Relaxed structures: P21 HfZrO4(001) [ferroelectric hafnia (100)] on Pbca HfO2(010)

1 cell of HfZrO4(001) on 1 of HfO2(010), with [100] along [100]; the film is strained by +3.0% and −0.1% in the plane and −0.7% along its normal. The learned potential PET-MAD placed the film on the substrate, for up to three pairs of terminations. DFT then relaxed up to 6 Å on each side of the interface, with the rest of the substrate held and the rest of the film rigid, and the same atoms of each slab alone.

The interface (24 Hf, 64 O and 8 Zr atoms), relaxed in r2SCAN+rVV10:
96
Lattice="5.037 0 0 0 5.2138 0 0 0 53.76" pbc="T T F"
O 2.057 3.417 6.762
O 4.573 4.408 6.764
Hf 3.691 2.945 7.77
Hf 1.172 4.876 7.769
O 2.486 1.197 8.577
O 5.004 1.41 8.578
O 0.038 3.901 9.191
O 2.557 3.921 9.19
Hf 3.79 0.232 10.025
Hf 1.271 2.375 10.025
O 0.634 0.657 10.968
O 3.152 1.951 10.97
O 0.655 3.249 11.784
O 3.173 4.573 11.784
Hf 3.807 2.79 12.725
Hf 1.288 5.031 12.725
O 5.025 1.242 13.639
O 2.506 1.365 13.639
O 2.531 3.849 14.108
O 0.012 3.972 14.108
Hf 3.749 0.183 15.021
Hf 1.23 2.424 15.021
O 1.856 0.645 15.955
O 4.375 1.962 15.955
O 1.856 3.252 16.775
O 4.375 4.569 16.775
Hf 3.749 2.79 17.709
Hf 1.23 5.031 17.709
O 2.531 1.242 18.623
O 0.012 1.365 18.623
O 5.025 3.849 19.091
O 2.506 3.972 19.091
Hf 3.807 0.183 20.005
Hf 1.288 2.424 20.005
O 0.66 0.647 20.942
O 3.168 1.953 20.96
O 3.181 4.56 21.746
O 0.656 3.251 21.766
Hf 3.814 2.784 22.703
Hf 1.29 5.03 22.695
O 5.031 1.226 23.629
O 2.516 1.347 23.663
O 2.541 3.864 24.046
O 0.022 3.968 24.108
Hf 1.258 2.423 24.989
Hf 3.755 0.152 25.065
O 4.481 1.954 25.941
O 1.986 0.818 26.15
O 2.017 3.453 26.578
O 4.426 4.672 26.834
Hf 3.58 2.634 27.594
Hf 1.214 4.944 27.794
O 0.257 3.089 28.505
O 2.661 1.228 28.816
O 2.563 3.856 29.104
O 0.25 0.557 29.485
Zr 1.275 2.435 30.142
Zr 3.636 5.078 30.446
O 4.602 3.2 31.007
O 2.269 1.113 31.497
O 2.252 3.733 31.706
O 4.659 0.621 32.191
Hf 3.631 2.449 32.723
Hf 1.296 5.056 33.061
O 0.27 3.222 33.591
O 2.66 1.149 34.088
O 2.649 3.76 34.28
O 0.3 0.601 34.79
Zr 1.286 2.466 35.334
Zr 3.645 5.072 35.663
O 4.63 3.212 36.208
O 2.279 1.154 36.716
O 2.271 3.76 36.909
O 4.66 0.621 37.404
Hf 3.632 2.449 37.936
Hf 1.297 5.056 38.274
O 0.272 3.222 38.804
O 2.661 1.149 39.301
O 2.651 3.76 39.493
O 0.302 0.601 40.002
Zr 1.287 2.466 40.547
Zr 3.646 5.072 40.876
O 4.631 3.212 41.42
O 2.295 1.148 41.866
O 2.286 3.763 42.217
O 4.694 0.688 42.596
Hf 3.654 2.428 43.174
Hf 1.262 5.065 43.497
O 0.126 3.399 44.095
O 2.569 1.166 44.402
O 2.52 3.796 44.964
O 0.154 0.842 45.206
Zr 1.225 2.429 45.899
Zr 3.67 5.098 46.048
O 4.963 3.665 46.812
O 2.498 1.2 46.986

The strained slab of P21 HfZrO4(001) [ferroelectric hafnia (100)] alone (8 Hf, 32 O and 8 Zr atoms), relaxed in r2SCAN+rVV10:
48
Lattice="5.037 0 0 0 5.2138 0 0 0 33.6" pbc="T T F"
O 2.443 3.871 6.625
O 4.931 1.117 6.838
Hf 3.628 2.56 7.533
Hf 1.19 5.083 7.718
O 0.085 3.514 8.398
O 2.525 1.233 8.599
O 2.526 3.803 9.182
O 0.18 0.758 9.523
Zr 1.257 2.473 10.116
Zr 3.667 5.035 10.409
O 4.644 3.249 11.005
O 2.303 1.149 11.401
O 2.271 3.74 11.739
O 4.659 0.613 12.185
Hf 3.631 2.442 12.717
Hf 1.296 5.048 13.055
O 0.271 3.215 13.585
O 2.66 1.142 14.082
O 2.65 3.753 14.274
O 0.301 0.594 14.783
Zr 1.286 2.458 15.328
Zr 3.645 5.065 15.657
O 4.63 3.204 16.201
O 2.279 1.147 16.71
O 2.271 3.752 16.902
O 4.66 0.613 17.398
Hf 3.632 2.442 17.93
Hf 1.298 5.048 18.267
O 0.272 3.215 18.798
O 2.661 1.142 19.295
O 2.651 3.753 19.487
O 0.302 0.594 19.996
Zr 1.287 2.458 20.54
Zr 3.646 5.065 20.87
O 4.632 3.204 21.414
O 2.296 1.14 21.86
O 2.287 3.756 22.211
O 4.694 0.681 22.59
Hf 3.654 2.42 23.168
Hf 1.262 5.057 23.49
O 0.126 3.392 24.089
O 2.569 1.159 24.396
O 2.52 3.788 24.958
O 0.154 0.835 25.2
Zr 1.226 2.422 25.893
Zr 3.67 5.091 26.042
O 4.963 3.657 26.806
O 2.498 1.192 26.98

The interface (24 Hf, 64 O and 8 Zr atoms), relaxed in r2SCAN+rVV10:
96
Lattice="5.037 0 0 0 5.2138 0 0 0 53.76" pbc="T T F"
O 2.057 3.417 6.756
O 4.573 4.408 6.759
Hf 3.691 2.945 7.764
Hf 1.172 4.876 7.763
O 2.486 1.197 8.572
O 5.004 1.41 8.572
O 0.038 3.901 9.185
O 2.557 3.921 9.185
Hf 3.79 0.232 10.02
Hf 1.271 2.375 10.02
O 0.634 0.657 10.963
O 3.152 1.951 10.964
O 0.655 3.249 11.778
O 3.173 4.573 11.778
Hf 3.807 2.79 12.719
Hf 1.288 5.031 12.719
O 5.025 1.242 13.633
O 2.506 1.365 13.633
O 2.531 3.849 14.102
O 0.012 3.972 14.102
Hf 3.749 0.183 15.016
Hf 1.23 2.424 15.016
O 1.856 0.645 15.95
O 4.375 1.962 15.95
O 1.856 3.252 16.769
O 4.375 4.569 16.769
Hf 3.749 2.79 17.703
Hf 1.23 5.031 17.703
O 2.531 1.242 18.617
O 0.012 1.365 18.617
O 5.025 3.849 19.086
O 2.506 3.972 19.086
Hf 3.807 0.183 20
Hf 1.288 2.424 20
O 0.662 0.644 20.93
O 3.165 1.95 20.961
O 3.184 4.557 21.739
O 0.654 3.248 21.76
Hf 3.815 2.781 22.704
Hf 1.291 5.029 22.683
O 5.034 1.223 23.61
O 2.512 1.338 23.672
O 2.539 3.864 24.039
O 0.026 3.975 24.1
Hf 1.254 2.426 24.986
Hf 3.756 0.15 25.061
O 4.468 1.983 25.885
O 2.034 0.88 26.221
O 2.019 3.474 26.559
O 4.418 4.721 26.841
Zr 3.486 2.473 27.586
Zr 1.163 4.891 27.83
O 0.199 2.95 28.46
O 2.584 1.108 28.891
O 2.495 3.729 29.133
O 0.159 0.46 29.543
Hf 1.183 2.336 30.146
Hf 3.528 4.974 30.472
O 4.54 3.117 31.008
O 2.155 1.027 31.5
O 2.171 3.641 31.703
O 4.525 0.492 32.199
Zr 3.54 2.357 32.744
Zr 1.181 4.963 33.073
O 0.195 3.102 33.617
O 2.547 1.045 34.126
O 2.555 3.65 34.319
O 0.166 0.511 34.814
Hf 1.194 2.34 35.346
Hf 3.528 4.946 35.684
O 4.554 3.113 36.214
O 2.165 1.04 36.711
O 2.175 3.651 36.903
O 4.524 0.492 37.412
Zr 3.539 2.357 37.956
Zr 1.18 4.963 38.286
O 0.194 3.102 38.83
O 2.546 1.045 39.339
O 2.554 3.65 39.531
O 0.165 0.511 40.027
Hf 1.193 2.34 40.559
Hf 3.527 4.946 40.896
O 4.553 3.113 41.427
O 2.174 1.028 41.87
O 2.198 3.648 42.216
O 4.547 0.543 42.611
Zr 3.571 2.321 43.205
Zr 1.159 4.976 43.498
O 0.06 3.282 44.106
O 2.405 1.113 44.428
O 2.41 3.745 45.027
O 5.009 0.812 45.221
Hf 1.086 2.369 45.903
Hf 3.531 5.05 46.094
O 4.827 3.623 46.802
O 2.337 1.154 46.993

The strained slab of P21 HfZrO4(001) [ferroelectric hafnia (100)] alone (8 Hf, 32 O and 8 Zr atoms), relaxed in r2SCAN+rVV10:
48
Lattice="5.037 0 0 0 5.2138 0 0 0 33.6" pbc="T T F"
O 2.393 3.72 6.624
O 4.85 0.95 6.815
Zr 3.563 2.408 7.553
Zr 1.121 4.941 7.712
O 0.057 3.343 8.404
O 2.415 1.105 8.634
O 2.471 3.679 9.204
O 0.039 0.671 9.526
Hf 1.163 2.359 10.104
Hf 3.558 4.93 10.438
O 4.586 3.175 11.01
O 2.19 1.053 11.387
O 2.19 3.645 11.739
O 4.529 0.489 12.187
Zr 3.544 2.354 12.731
Zr 1.185 4.96 13.061
O 0.199 3.099 13.605
O 2.551 1.042 14.114
O 2.559 3.647 14.306
O 0.17 0.508 14.802
Hf 1.198 2.337 15.334
Hf 3.532 4.943 15.671
O 4.558 3.11 16.202
O 2.169 1.037 16.698
O 2.179 3.648 16.891
O 4.528 0.489 17.4
Zr 3.543 2.354 17.944
Zr 1.184 4.96 18.274
O 0.198 3.099 18.818
O 2.55 1.042 19.327
O 2.558 3.647 19.519
O 0.169 0.508 20.015
Hf 1.197 2.337 20.547
Hf 3.531 4.943 20.884
O 4.557 3.11 21.415
O 2.178 1.025 21.858
O 2.202 3.645 22.204
O 4.551 0.54 22.598
Zr 3.575 2.318 23.193
Zr 1.163 4.973 23.486
O 0.064 3.279 24.094
O 2.409 1.11 24.416
O 2.414 3.742 25.015
O 5.013 0.809 25.209
Hf 1.09 2.366 25.891
Hf 3.535 5.047 26.081
O 4.83 3.62 26.79
O 2.341 1.151 26.981
